Relaxed surfaces of ICa6Co6Br2 (P-6m2)

Miller indices refer to the conventional cell with roughly a = 3.9 Å, c = 25.6 Å. A slab's termination, or an adsorbate's site, needn't be the most stable one. Unless it was free, the lattice is the bulk crystal's, which may come from another functional.

A (0001) slab (4 Br, 12 Ca, 12 Co and 2 I atoms, net moment 13.9 μB), relaxed in r2SCAN:
30
Lattice="3.9286 0 0 0 6.8046 0 0 0 40.6716" pbc="T T F"
I 1.964 5.634 7.679
Ca 0 6.726 9.921
Ca 1.964 3.484 9.989
Co 1.964 1.135 11.874
Co 0 2.271 11.886
Co 0 4.541 11.948
Co 1.964 5.674 12.029
Ca 0 0.021 13.907
Ca 1.964 3.387 13.895
Br 1.964 1.138 16.125
Br 0 4.538 16.137
Ca 1.964 3.408 18.366
Ca 0 6.804 18.368
Co 1.964 1.137 20.332
Co 0 2.271 20.334
Co 0 4.539 20.34
Co 1.964 5.673 20.338
Ca 0 0.006 22.305
Ca 1.964 3.401 22.303
Br 1.964 1.136 24.535
Br 0 4.54 24.546
Ca 1.964 3.424 26.765
Ca 0 6.789 26.777
Co 0 2.272 28.642
Co 1.964 1.139 28.723
Co 0 4.537 28.798
Co 1.964 5.673 28.786
Ca 0 0.082 30.682
Ca 1.964 3.323 30.75
I 0 2.232 32.993

A (0001) slab (2 Br, 6 Ca, 6 Co and 1 I atoms, net moment 7.2 μB), relaxed in r2SCAN with the first 8 atoms held:
15
Lattice="3.9286 0 0 -1.9643 3.4023 0 0 0 38.4357" pbc="T T F"
Br 1.964 1.134 13.68
Ca 0 0 15.912
Co 0 2.268 17.843
Co 1.964 1.134 17.919
Ca 0 0 19.849
I 0 2.268 22.303
Ca 0 0 24.757
Co 1.964 1.134 26.687
Ca 0 0 7.606
Co 1.964 1.134 9.475
Co 0 2.268 9.533
Ca 0 0 11.471
Co 0 2.268 26.729
Ca 0 0 28.957
Br 1.964 1.134 30.688

A (0001) slab (4 Br, 12 Ca, 12 Co and 2 I atoms, net moment 11.1 μB), relaxed in RPBE:
30
Lattice="3.9855 0 0 0 6.9031 0 0 0 41.1751" pbc="T T F"
I 1.993 5.71 7.695
Ca 0 6.824 9.979
Ca 1.993 3.536 10.056
Co 1.993 1.153 11.946
Co 0 2.304 11.954
Co 0 4.607 12.02
Co 1.993 5.759 12.082
Ca 0 0.022 13.978
Ca 1.993 3.436 13.97
Br 1.993 1.154 16.28
Br 0 4.604 16.299
Ca 1.993 3.457 18.612
Ca 0 6.902 18.613
Co 1.993 1.152 20.584
Co 0 2.304 20.586
Co 0 4.604 20.591
Co 1.993 5.755 20.589
Ca 0 0.005 22.563
Ca 1.993 3.451 22.562
Br 1.993 1.152 24.877
Br 0 4.605 24.895
Ca 1.993 3.473 27.197
Ca 0 6.888 27.205
Co 0 2.307 29.093
Co 1.993 1.155 29.155
Co 0 4.604 29.229
Co 1.993 5.755 29.221
Ca 0 0.085 31.119
Ca 1.993 3.373 31.196
I 0 2.259 33.48

A (0001) slab with H added as an adsorbate (8 Br, 24 Ca, 24 Co, 1 H and 4 I atoms, net moment 23.3 μB), relaxed in RPBE with the first 34 atoms held:
61
Lattice="3.9855 6.9031 0 -3.9855 6.9031 0 0 0 41.1751" pbc="T T F"
I -1.993 5.71 6.445
I 1.993 5.71 6.445
Ca 0 6.824 8.729
Ca 0 13.727 8.729
Ca -1.993 3.536 8.806
Ca 1.993 3.536 8.806
Co 0 2.304 10.704
Co -1.993 8.056 10.696
Co 1.993 8.056 10.696
Co 0 9.207 10.704
Co 0 4.607 10.77
Co -1.993 5.759 10.832
Co 1.993 5.759 10.832
Co 0 11.51 10.77
Ca 0 0.022 12.728
Ca 0 6.925 12.728
Ca -1.993 10.339 12.72
Ca 1.993 10.339 12.72
Br 0 4.604 15.049
Br -1.993 8.057 15.03
Br 1.993 8.057 15.03
Br 0 11.507 15.049
Ca 0 -0.001 17.363
Ca -1.993 3.457 17.362
Ca 1.993 3.457 17.362
Ca 0 6.902 17.363
Co 0 2.304 19.336
Co 0 4.604 19.341
Co -1.993 5.755 19.339
Co 1.993 5.755 19.339
Co -1.993 8.056 19.334
Co 1.993 8.056 19.334
Co 0 9.207 19.336
Co 0 11.507 19.341
Ca 0.001 0.006 21.311
Ca -1.993 3.452 21.308
Ca 1.993 3.451 21.308
Ca -0.001 6.909 21.311
Br -0.007 4.61 23.639
Br -1.993 8.052 23.628
Br 1.993 8.057 23.637
Br 0.007 11.513 23.639
Ca 1.993 3.481 25.926
Ca -1.993 3.472 25.956
Ca 0.008 6.897 25.967
Ca 3.977 6.897 25.967
Co 0.002 2.31 27.84
Co -0.002 9.213 27.84
Co 0.005 4.606 27.927
Co -1.993 8.066 27.874
Co 1.993 8.065 27.92
Co -0.005 11.509 27.927
Co 1.993 5.761 27.974
Co -1.993 5.761 28.188
H -1.993 5.751 29.84
Ca -0.023 0.107 29.902
Ca 0.023 7.01 29.902
Ca -1.993 10.292 29.917
Ca 1.993 10.274 29.968
I 0.008 2.306 32.234
I -0.008 9.209 32.234

A (0001) slab with H added as an adsorbate (8 Br, 24 Ca, 24 Co, 1 H and 4 I atoms, net moment 23.4 μB), relaxed in RPBE with the first 34 atoms held:
61
Lattice="3.9855 6.9031 0 -3.9855 6.9031 0 0 0 41.1751" pbc="T T F"
I -1.993 5.71 6.445
I 1.993 5.71 6.445
Ca 0 6.824 8.729
Ca 0 13.727 8.729
Ca -1.993 3.536 8.806
Ca 1.993 3.536 8.806
Co 0 2.304 10.704
Co -1.993 8.056 10.696
Co 1.993 8.056 10.696
Co 0 9.207 10.704
Co 0 4.607 10.77
Co -1.993 5.759 10.832
Co 1.993 5.759 10.832
Co 0 11.51 10.77
Ca 0 0.022 12.728
Ca 0 6.925 12.728
Ca -1.993 10.339 12.72
Ca 1.993 10.339 12.72
Br 0 4.604 15.049
Br -1.993 8.057 15.03
Br 1.993 8.057 15.03
Br 0 11.507 15.049
Ca 0 -0.001 17.363
Ca -1.993 3.457 17.362
Ca 1.993 3.457 17.362
Ca 0 6.902 17.363
Co 0 2.304 19.336
Co 0 4.604 19.341
Co -1.993 5.755 19.339
Co 1.993 5.755 19.339
Co -1.993 8.056 19.334
Co 1.993 8.056 19.334
Co 0 9.207 19.336
Co 0 11.507 19.341
Ca 0.001 0.006 21.311
Ca -1.993 3.451 21.307
Ca -0.001 6.909 21.311
Ca -1.993 10.353 21.309
Br 0.003 4.611 23.639
Br -1.993 8.059 23.624
Br 1.993 8.057 23.621
Br -0.003 11.514 23.639
Ca -1.993 3.48 25.924
Ca 1.993 3.483 25.942
Ca 0.006 6.891 25.948
Ca -0.006 13.794 25.948
Co -0.006 2.318 27.801
Co 0.006 9.221 27.801
Co -1.993 5.746 27.908
Co 1.993 8.066 27.9
Co 0.004 4.61 27.977
Co 1.993 5.763 27.976
Co -1.993 8.062 28.046
Co -0.004 11.513 27.977
H -1.993 8.018 29.654
Ca -0.033 0.088 29.898
Ca 0.033 6.991 29.898
Ca 1.993 10.278 29.931
Ca -1.993 10.311 29.992
I -0.022 2.316 32.244
I 0.022 9.219 32.244

A (0001) slab with S added as an adsorbate (8 Br, 24 Ca, 24 Co, 4 I and 1 S atoms, net moment 22.5 μB), relaxed in RPBE with the first 34 atoms held:
61
Lattice="3.9855 6.9031 0 -3.9855 6.9031 0 0 0 41.1751" pbc="T T F"
I -1.993 5.71 6.445
I 1.993 5.71 6.445
Ca 0 6.824 8.729
Ca 0 13.727 8.729
Ca -1.993 3.536 8.806
Ca 1.993 3.536 8.806
Co 0 2.304 10.704
Co -1.993 8.056 10.696
Co 1.993 8.056 10.696
Co 0 9.207 10.704
Co 0 4.607 10.77
Co -1.993 5.759 10.832
Co 1.993 5.759 10.832
Co 0 11.51 10.77
Ca 0 0.022 12.728
Ca 0 6.925 12.728
Ca -1.993 10.339 12.72
Ca 1.993 10.339 12.72
Br 0 4.604 15.049
Br -1.993 8.057 15.03
Br 1.993 8.057 15.03
Br 0 11.507 15.049
Ca 0 -0.001 17.363
Ca -1.993 3.457 17.362
Ca 1.993 3.457 17.362
Ca 0 6.902 17.363
Co 0 2.304 19.336
Co 0 4.604 19.341
Co -1.993 5.755 19.339
Co 1.993 5.755 19.339
Co -1.993 8.056 19.334
Co 1.993 8.056 19.334
Co 0 9.207 19.336
Co 0 11.507 19.341
Ca 0.002 0.004 21.318
Ca -1.993 3.453 21.316
Ca 1.993 3.451 21.318
Ca -0.002 6.907 21.318
Br 0 4.605 23.623
Br -1.993 8.054 23.61
Br 1.993 8.054 23.625
Br 0 11.508 23.623
Ca -1.993 3.457 25.944
Ca 1.993 3.47 25.953
Ca 0.011 6.896 25.957
Ca 3.974 6.896 25.957
Co -0.006 2.3 27.873
Co 0.016 4.595 27.915
Co -1.993 5.753 27.901
Co -1.993 8.071 27.867
Co 1.993 8.055 27.936
Co 0.006 9.203 27.873
Co -0.016 11.498 27.915
Co 1.993 5.76 27.992
Ca -3.934 6.966 30.089
Ca -0.052 6.966 30.089
Ca -1.993 10.259 30.061
Ca 1.993 10.343 30.178
S -1.993 5.773 31.351
I 0.016 2.31 32.277
I -0.016 9.213 32.277
